Relaxed surfaces of GaFO2H2 (C2)

Miller indices refer to the conventional cell with roughly a = 8.8 Å, b = 5.1 Å, c = 5.3 Å, beta = 123.8°. A slab's termination, or an adsorbate's site, needn't be the most stable one. Unless it was free, the lattice is the bulk crystal's, which may come from another functional.

A (20-1) slab (12 F, 12 Ga, 24 H and 24 O atoms), relaxed in r2SCAN+rVV10:
72
Lattice="5.079 0 0 0 9.2621 0 0 0 26.7486" pbc="T T F"
H 3.625 8.189 6.463
H 1.505 4.608 6.742
O 0.573 4.823 6.843
F 3.671 1.309 7.222
O 3.086 7.935 7.219
H 0.389 1.154 7.826
H 3.447 6.637 7.991
Ga 2.682 0.15 8.223
O 1.053 1.057 8.539
Ga 0.014 4.871 8.513
O 3.6 5.907 8.689
F 4.544 3.194 9.165
F 1.829 7.844 9.385
O 3.628 0.649 9.805
O 1.2 5.181 9.921
H 1.558 4.275 10.097
H 4.963 7.425 10.076
Ga 0.193 1.67 10.185
H 2.524 2.178 10.195
Ga 2.69 6.424 10.326
H 3.664 9.108 10.366
O 1.829 2.686 10.651
O 4.313 7.463 10.794
F 0.85 0.257 11.319
F 3.423 4.876 11.274
O 4.346 2.343 11.776
O 1.818 7.025 11.94
H 0.848 4.87 12.017
H 5.037 2.79 12.303
Ga 2.747 3.356 12.286
H 3.777 0.612 12.375
Ga 0.223 8.016 12.394
H 2.501 7.452 12.482
O 1.096 4.273 12.742
O 3.691 9.039 12.875
F 2.1 1.868 13.374
F 4.575 6.499 13.374
O 3.691 3.96 13.874
O 1.096 8.725 14.006
H 2.501 5.546 14.266
H 5.037 0.946 14.445
H 3.777 3.124 14.373
Ga 0.223 4.983 14.354
Ga 2.747 0.38 14.463
H 0.848 8.128 14.732
O 1.818 5.973 14.808
O 4.346 1.394 14.973
F 0.85 3.479 15.429
F 3.423 8.122 15.475
O 4.313 5.536 15.954
O 1.829 1.05 16.097
H 3.664 3.891 16.382
Ga 2.69 6.575 16.422
H 2.524 1.559 16.554
Ga 0.193 2.066 16.563
H 4.963 5.573 16.673
H 1.558 8.723 16.652
O 1.2 7.817 16.828
O 3.628 3.087 16.943
F 1.829 5.155 17.363
F 4.544 0.542 17.584
O 3.6 7.091 18.06
O 1.053 2.679 18.21
Ga 0.014 8.127 18.235
Ga 2.682 3.587 18.525
H 3.447 6.361 18.757
H 0.389 2.582 18.923
F 3.671 2.427 19.527
O 3.086 5.064 19.53
O 0.573 8.176 19.906
H 1.505 8.39 20.007
H 3.625 4.809 20.286

A (100) slab (6 F, 6 Ga, 12 H and 12 O atoms), relaxed in r2SCAN+rVV10 with the first 14 atoms held:
36
Lattice="5.079 0 0 0 5.3655 0 0 0 24.9953" pbc="T T F"
F 1.818 2.561 10.655
F 0.692 5.244 10.655
H 3.609 0.992 10.974
O 3.504 0.845 11.95
H 4.843 2.836 12.028
O 4.143 3.527 11.987
Ga 2.543 2.479 12.504
Ga 0.004 5.203 12.492
O 0.964 1.471 13.045
O 1.603 4.155 13.009
H 2.304 4.846 12.968
H 1.07 1.324 14.022
F 3.231 2.439 14.34
F 4.357 5.122 14.34
F 4.306 0.037 7.131
H 0.785 3.408 7.431
H 2.372 0.534 7.875
O 1.19 3.792 8.219
O 1.709 1.131 8.266
Ga 0.091 0.012 8.723
Ga 2.575 2.696 8.942
O 4.196 1.648 9.326
O 3.655 4.226 9.384
H 4.867 2.324 9.506
H 3.828 4.069 10.333
H 0.298 2.947 15.043
H 2.083 0.087 15.384
O 1.436 0.785 15.581
O 0.779 3.336 15.787
Ga 2.451 2.386 16.027
Ga 4.923 5.018 16.27
O 3.849 1.263 16.749
O 3.268 3.966 16.715
H 2.657 4.472 17.282
H 4.381 1.773 17.372
F 0.716 4.981 17.859

A (001) slab (12 F, 12 Ga, 24 H and 24 O atoms), relaxed in r2SCAN+rVV10 with the first 30 atoms held:
72
Lattice="5.079 0 0 0 8.975 0 0 0 27.1585" pbc="T T F"
O 0.964 0.084 11.321
O 3.504 4.572 11.321
O 3.504 1.341 11.432
F 0.692 2.957 11.376
O 0.964 5.829 11.432
F 3.231 7.444 11.376
H 3.609 2.059 12.109
H 1.07 6.547 12.109
Ga 0.004 4.442 12.457
Ga 2.543 8.929 12.457
H 4.843 0.142 13.022
H 2.304 4.629 13.022
O 4.143 3.07 13.546
O 1.603 7.558 13.546
F 1.818 1.426 13.579
O 1.603 4.268 13.613
F 4.357 5.913 13.579
O 4.143 8.756 13.613
H 4.843 2.71 14.136
H 2.304 7.197 14.136
Ga 2.543 2.897 14.701
Ga 0.004 7.385 14.701
H 3.609 0.792 15.049
H 1.07 5.28 15.049
O 3.504 1.51 15.727
O 0.964 5.998 15.727
O 0.964 2.767 15.838
F 3.231 4.382 15.782
O 3.504 7.254 15.838
F 0.692 8.87 15.782
H 0.887 8.029 6.275
O 0.144 7.489 6.572
O 1.569 3.077 7
F 2.683 0.338 7.211
H 1.681 3.975 7.342
Ga 2.666 1.99 7.895
H 5.014 2.771 8.18
Ga 0.086 7.379 8.319
O 4.29 2.467 8.775
H 2.308 8.082 8.77
O 4.157 6.049 9.099
F 1.685 4.752 9.163
O 1.722 7.45 9.226
F 4.428 8.859 9.241
H 4.775 5.341 9.352
O 1.749 1.599 9.454
H 2.361 1.539 10.216
Ga 0.043 1.455 10.266
Ga 2.55 5.953 10.262
H 1.105 8.355 10.656
H 3.165 3.74 10.965
H 3.165 8.087 16.193
H 1.105 3.471 16.502
H 2.361 1.313 16.942
Ga 0.043 1.396 16.892
Ga 2.55 5.873 16.897
O 1.749 1.252 17.705
H 4.775 6.485 17.806
F 4.428 2.967 17.918
O 1.722 4.377 17.933
F 1.685 7.075 17.996
O 4.157 5.777 18.059
O 4.29 0.384 18.383
H 2.308 3.744 18.388
Ga 0.086 4.447 18.84
H 5.014 0.08 18.979
Ga 2.666 0.861 19.263
H 1.681 7.851 19.816
F 2.683 2.513 19.947
O 1.569 8.749 20.158
O 0.144 4.337 20.587
H 0.887 3.798 20.884

A (100) slab (10 F, 10 Ga, 20 H and 20 O atoms), relaxed in r2SCAN+rVV10 with the first 22 atoms held:
60
Lattice="5.079 0 0 0 5.3655 0 0 0 32.3655" pbc="T T F"
O 0.964 1.471 13.045
O 1.603 4.155 13.009
H 2.304 4.846 12.968
H 1.07 1.324 14.022
F 3.231 2.439 14.34
F 4.357 5.122 14.34
H 1.07 3.553 14.659
O 0.964 3.406 15.635
H 2.304 0.031 15.713
O 1.603 0.722 15.672
Ga 2.543 2.398 16.177
Ga 0.004 5.04 16.189
O 4.143 1.351 16.694
H 4.843 2.041 16.653
O 3.504 4.032 16.731
H 3.609 3.885 17.707
F 1.818 2.317 18.025
F 0.692 4.999 18.025
H 3.609 0.748 18.344
O 3.504 0.601 19.32
H 4.843 2.592 19.398
O 4.143 3.283 19.357
F 4.242 5.297 7.172
H 0.792 3.56 7.474
H 2.294 0.62 7.93
O 1.633 1.209 8.33
O 1.098 3.848 8.344
Ga 5.075 0.116 8.771
Ga 2.519 2.783 9.03
H 4.855 2.506 9.147
O 4.17 1.819 9.156
O 3.569 4.353 9.545
H 3.903 4.035 10.409
F 0.638 0.006 10.666
F 1.814 2.583 10.766
H 3.182 0.568 11.145
O 3.45 0.794 12.052
O 4.184 3.493 12.066
H 4.872 2.812 12.179
Ga 2.562 2.486 12.546
Ga 0.01 5.207 12.493
Ga 2.516 2.259 19.83
Ga 0.011 4.937 19.864
H 2.314 4.625 19.966
O 1.663 3.957 20.26
O 0.959 1.232 20.374
H 1.104 1.007 21.326
F 3.31 2.127 21.619
F 4.406 4.801 21.723
H 0.348 2.543 22.447
H 2.172 5.128 22.58
O 1.539 0.444 22.862
O 0.897 3.001 23.099
Ga 2.563 2.038 23.326
Ga 5.032 4.674 23.601
O 3.962 0.925 24.054
O 3.386 3.602 24.052
H 2.755 4.125 24.579
H 4.453 1.416 24.724
F 0.841 4.671 25.178

A (201) slab (20 F, 20 Ga, 40 H and 40 O atoms), relaxed in r2SCAN+rVV10:
120
Lattice="5.079 0 0 0 17.4821 0 0 0 25.2502" pbc="T T F"
H 3.231 4.081 5.784
O 2.645 4.217 6.533
O 3.741 12.365 6.873
F 4.287 0.317 7.073
H 3.68 13.286 7.202
H 2.303 11.45 7.397
H 2.451 0.677 7.514
O 1.809 1.386 7.725
Ga 2.771 2.949 7.76
H 4.642 8.995 7.796
O 4.066 9.777 7.755
O 1.63 10.853 7.834
Ga 4.943 11.426 7.806
F 0.699 7.083 8.101
F 3.538 14.977 8.062
H 0.687 15.797 8.256
O 4.427 2.525 8.458
H 3.002 7.063 8.477
Ga 0.171 0.66 8.574
H 4.928 3.277 8.799
O 1.156 16.441 8.808
Ga 2.546 9.432 8.908
O 3.352 7.69 9.131
F 1.979 3.863 9.23
F 4.757 12.383 9.369
Ga 2.791 15.699 9.575
O 3.747 17.426 9.613
Ga 0.063 7.07 9.812
O 0.968 8.973 9.824
O 4.291 5.313 10.113
O 1.863 14.014 10.077
F 0.83 1.462 10.316
F 3.288 10.352 10.343
H 2.367 6.92 10.419
H 5.067 15.637 10.414
H 3.311 2.271 10.504
H 2.561 13.501 10.522
H 3.923 0.089 10.56
H 4.963 4.832 10.637
O 1.667 6.292 10.687
H 0.763 11.003 10.71
O 4.379 14.995 10.665
H 1.239 9.027 10.775
Ga 2.666 4.605 10.923
Ga 0.277 13.371 10.969
O 3.578 2.855 11.232
O 1.102 11.622 11.371
F 2.102 16.458 11.397
F 4.559 7.757 11.55
O 1.061 3.882 11.792
O 3.701 12.649 11.861
Ga 0.166 2.142 11.98
Ga 2.716 10.987 12.19
O 4.34 0.442 12.32
O 1.792 9.213 12.373
H 1.129 6.47 12.524
H 3.767 15.142 12.468
H 2.483 2.044 12.568
F 3.275 5.319 12.625
F 0.934 14.06 12.625
H 5.033 17.29 12.597
H 1.129 4.168 12.726
H 2.483 8.593 12.682
H 5.033 10.829 12.654
H 3.767 12.977 12.782
O 1.792 1.424 12.877
O 4.34 10.196 12.93
Ga 2.716 17.133 13.06
Ga 0.166 8.496 13.27
O 3.701 15.471 13.389
O 1.061 6.755 13.458
F 4.559 2.88 13.701
F 2.102 11.661 13.853
O 1.102 16.497 13.879
O 3.578 7.782 14.018
Ga 2.666 6.033 14.327
Ga 0.277 14.749 14.281
H 1.239 1.611 14.475
H 0.763 17.116 14.541
O 1.667 4.345 14.563
H 4.963 5.805 14.614
O 4.379 13.124 14.585
H 3.311 8.366 14.746
H 3.923 10.549 14.69
H 2.561 14.619 14.728
H 2.367 3.717 14.831
H 5.067 12.482 14.836
F 3.288 0.285 14.907
F 0.83 9.176 14.934
O 4.291 5.325 15.137
O 1.863 14.106 15.173
O 0.968 1.665 15.426
Ga 0.063 3.567 15.438
O 3.747 10.693 15.637
Ga 2.791 12.42 15.675
F 4.757 15.736 15.881
F 1.979 6.774 16.02
O 3.352 2.947 16.12
Ga 2.546 1.205 16.342
O 1.156 11.678 16.442
H 4.928 7.36 16.451
Ga 0.171 9.977 16.676
H 3.002 3.574 16.773
O 4.427 8.112 16.792
H 0.687 12.322 16.994
F 0.699 3.554 17.15
F 3.538 13.143 17.188
Ga 4.943 16.693 17.444
O 1.63 17.267 17.416
O 4.066 0.86 17.495
H 4.642 1.642 17.454
Ga 2.771 7.688 17.49
O 1.809 9.252 17.525
H 2.451 9.96 17.736
H 2.303 16.669 17.853
H 3.68 14.833 18.048
F 4.287 10.321 18.177
O 3.741 15.755 18.377
O 2.645 6.42 18.717
H 3.231 6.557 19.466

A (10-1) slab (8 F, 8 Ga, 16 H and 16 O atoms), relaxed in r2SCAN+rVV10 with the first 22 atoms held:
48
Lattice="5.079 0 0 0 7.3742 0 0 0 26.7054" pbc="T T F"
O 0.964 1.528 11.002
O 4.143 5.252 11.003
H 4.843 5.316 11.692
F 3.231 0.266 12.012
Ga 2.543 2.103 11.992
F 1.818 3.953 12.012
Ga 2.543 5.804 12.032
H 4.843 2.591 12.333
O 4.143 2.655 13.022
O 0.964 6.379 13.022
H 1.07 7.359 13.136
H 3.609 4.324 13.569
O 1.603 1.654 13.684
O 3.504 5.304 13.684
H 2.304 1.718 14.373
F 4.357 0.355 14.693
Ga 0.004 2.205 14.714
F 0.692 4.042 14.693
Ga 0.004 5.879 14.673
H 2.304 6.367 15.014
O 3.504 2.78 15.703
O 1.603 6.431 15.703
H 4.734 1.455 7.229
H 4.611 4.366 7.55
O 0.007 2.221 7.693
O 4.378 5.247 7.882
F 4.547 0.085 9.383
Ga 0.07 5.564 9.444
Ga 5.021 2.022 9.465
F 0.864 3.743 9.595
H 2.354 6.516 9.679
H 2.865 3.131 9.829
O 3.414 2.495 10.315
O 1.666 6.218 10.294
H 0.978 0.555 10.958
H 3.517 3.754 15.748
O 0.874 1.813 16.391
O 4.206 5.464 16.412
H 0.326 1.177 16.876
H 4.894 5.167 17.026
F 3.403 0.566 17.11
Ga 2.481 2.287 17.241
F 2.007 4.223 17.323
Ga 2.609 6.119 17.261
O 1.839 6.436 18.823
O 2.546 2.088 19.012
H 2.071 7.317 19.155
H 2.194 2.853 19.477

A (201) slab (32 F, 32 Ga, 64 H and 64 O atoms), relaxed in r2SCAN+rVV10 with the first 66 atoms held:
192
Lattice="5.079 0 0 0 17.4821 0 0 0 32.0362" pbc="T T F"
H 1.07 4.174 12.806
H 3.609 12.915 12.806
O 1.603 1.449 12.956
O 4.143 10.19 12.956
Ga 0.004 8.457 13.205
Ga 2.543 17.198 13.205
O 0.964 6.742 13.391
O 3.504 15.483 13.391
F 4.357 2.886 13.756
F 1.818 11.627 13.756
O 3.504 7.771 14.121
O 0.964 16.512 14.121
Ga 2.543 6.056 14.308
Ga 0.004 14.797 14.308
O 1.603 4.323 14.556
O 4.143 13.064 14.556
H 1.07 1.598 14.706
H 3.609 10.339 14.706
F 3.231 0.453 14.887
H 2.304 3.714 14.885
H 4.843 5.933 14.89
F 0.692 9.194 14.887
H 4.843 12.455 14.885
H 2.304 14.674 14.89
H 3.609 8.049 15.068
H 1.07 16.791 15.068
O 4.143 5.324 15.218
O 1.603 14.065 15.218
Ga 0.004 3.591 15.467
Ga 2.543 12.332 15.467
O 0.964 1.876 15.653
O 3.504 10.617 15.653
F 1.818 6.762 16.018
F 4.357 15.503 16.018
O 3.504 2.906 16.383
O 0.964 11.647 16.383
Ga 2.543 1.191 16.57
Ga 0.004 9.932 16.57
O 4.143 8.199 16.818
O 1.603 16.94 16.818
H 3.609 5.474 16.968
H 1.07 14.215 16.968
F 0.692 4.329 17.149
H 4.843 7.59 17.147
F 3.231 13.07 17.149
H 2.304 16.331 17.147
H 4.843 1.068 17.152
H 2.304 9.809 17.152
H 3.609 3.184 17.33
H 1.07 11.925 17.33
O 4.143 0.459 17.48
O 1.603 9.2 17.48
Ga 2.543 7.467 17.729
Ga 0.004 16.208 17.729
O 3.504 5.752 17.915
O 0.964 14.493 17.915
F 1.818 1.896 18.28
F 4.357 10.637 18.28
O 0.964 6.781 18.645
O 3.504 15.522 18.645
Ga 0.004 5.066 18.832
Ga 2.543 13.807 18.832
O 4.143 3.333 19.08
O 1.603 12.075 19.08
H 3.609 0.608 19.23
H 1.07 9.349 19.23
H 3.1 4.099 5.846
O 2.467 4.21 6.561
O 3.552 12.407 6.899
F 4.095 0.31 7.175
H 3.492 13.323 7.241
H 2.117 11.479 7.414
H 2.275 0.68 7.581
O 3.888 9.807 7.73
O 1.632 1.392 7.779
Ga 2.597 2.952 7.799
H 4.465 9.026 7.757
O 1.445 10.873 7.84
Ga 4.76 11.462 7.818
F 0.581 7.048 8.083
F 3.342 15.026 8.161
H 0.501 15.833 8.366
O 4.269 2.552 8.473
H 2.813 7.04 8.471
Ga 5.068 0.7 8.661
H 4.727 3.297 8.884
Ga 2.375 9.416 8.868
O 0.965 16.483 8.915
O 3.207 7.686 9.081
F 1.813 3.879 9.267
F 4.574 12.429 9.377
Ga 2.604 15.765 9.674
O 3.567 17.475 9.733
Ga 4.988 7.045 9.778
O 0.804 8.955 9.793
O 4.144 5.31 10.122
O 1.682 14.064 10.154
F 3.146 10.329 10.309
F 0.668 1.511 10.372
H 2.219 6.924 10.433
H 4.88 15.675 10.538
H 3.103 2.233 10.613
H 2.384 13.538 10.573
H 3.786 0.102 10.678
H 4.808 4.854 10.678
O 1.515 6.297 10.682
H 1.082 9.005 10.74
H 0.551 11.011 10.68
O 4.193 15.018 10.748
Ga 2.513 4.592 10.95
Ga 0.102 13.39 11.002
O 3.434 2.874 11.263
O 0.942 11.622 11.319
F 4.368 7.773 11.524
F 1.903 16.5 11.532
O 0.923 3.912 11.868
O 3.532 12.624 11.872
Ga 0.003 2.167 12.057
Ga 2.554 10.959 12.101
O 1.635 9.203 12.347
O 4.184 0.462 12.391
H 3.593 15.217 12.449
H 1.04 6.446 12.46
F 3.173 5.344 12.62
H 2.308 2.081 12.73
H 2.31 8.611 12.729
F 0.717 14.043 12.698
H 4.841 10.841 12.755
H 4.86 17.391 12.824
H 2.321 4.874 19.212
H 4.848 2.701 19.306
F 3.257 8.222 19.338
H 2.301 11.423 19.281
H 4.849 13.653 19.307
F 0.633 16.92 19.416
O 1.644 4.32 19.646
H 1.054 7.048 19.587
H 3.579 15.818 19.576
O 4.174 13.062 19.689
Ga 0.014 11.305 19.936
Ga 2.542 2.615 19.979
O 3.463 0.87 20.168
O 0.993 9.641 20.164
F 4.443 5.764 20.504
F 1.828 14.491 20.512
O 3.481 10.642 20.717
O 0.895 1.908 20.773
Ga 2.641 8.874 21.034
Ga 5.053 0.19 21.086
O 1.653 7.247 21.288
H 3.621 13.259 21.296
H 0.564 2.549 21.423
H 1.246 4.68 21.358
H 3.091 11.253 21.356
O 4.054 15.968 21.354
H 2.268 17.41 21.358
H 2.34 6.589 21.499
H 4.924 8.726 21.463
H 4.759 15.34 21.603
F 3.208 3.271 21.664
F 0.606 11.935 21.728
O 4.222 8.2 21.883
O 1.605 16.954 21.914
O 3.343 13.309 22.243
O 1.028 4.789 22.304
Ga 2.449 15.219 22.258
Ga 0.064 6.499 22.362
F 2.035 9.835 22.659
F 4.352 0.903 22.77
O 0.668 14.578 22.955
O 3.505 5.782 23.121
H 2.187 1.486 23.152
Ga 4.914 12.848 23.168
Ga 2.529 4.082 23.375
O 1.73 2.23 23.563
H 0.273 15.224 23.565
H 3.04 6.431 23.67
F 0.803 7.238 23.875
F 3.12 15.216 23.953
Ga 0.058 1.83 24.237
Ga 2.22 10.802 24.218
O 3.984 11.392 24.196
O 4.171 3.39 24.257
O 1.348 12.457 24.306
H 1.926 13.238 24.279
H 4.815 4.102 24.455
H 4.657 10.785 24.622
H 0.953 8.941 24.795
F 1.556 4.472 24.862
O 1.012 9.857 25.138
O 5.007 0.572 25.475
H 0.56 0.683 26.191
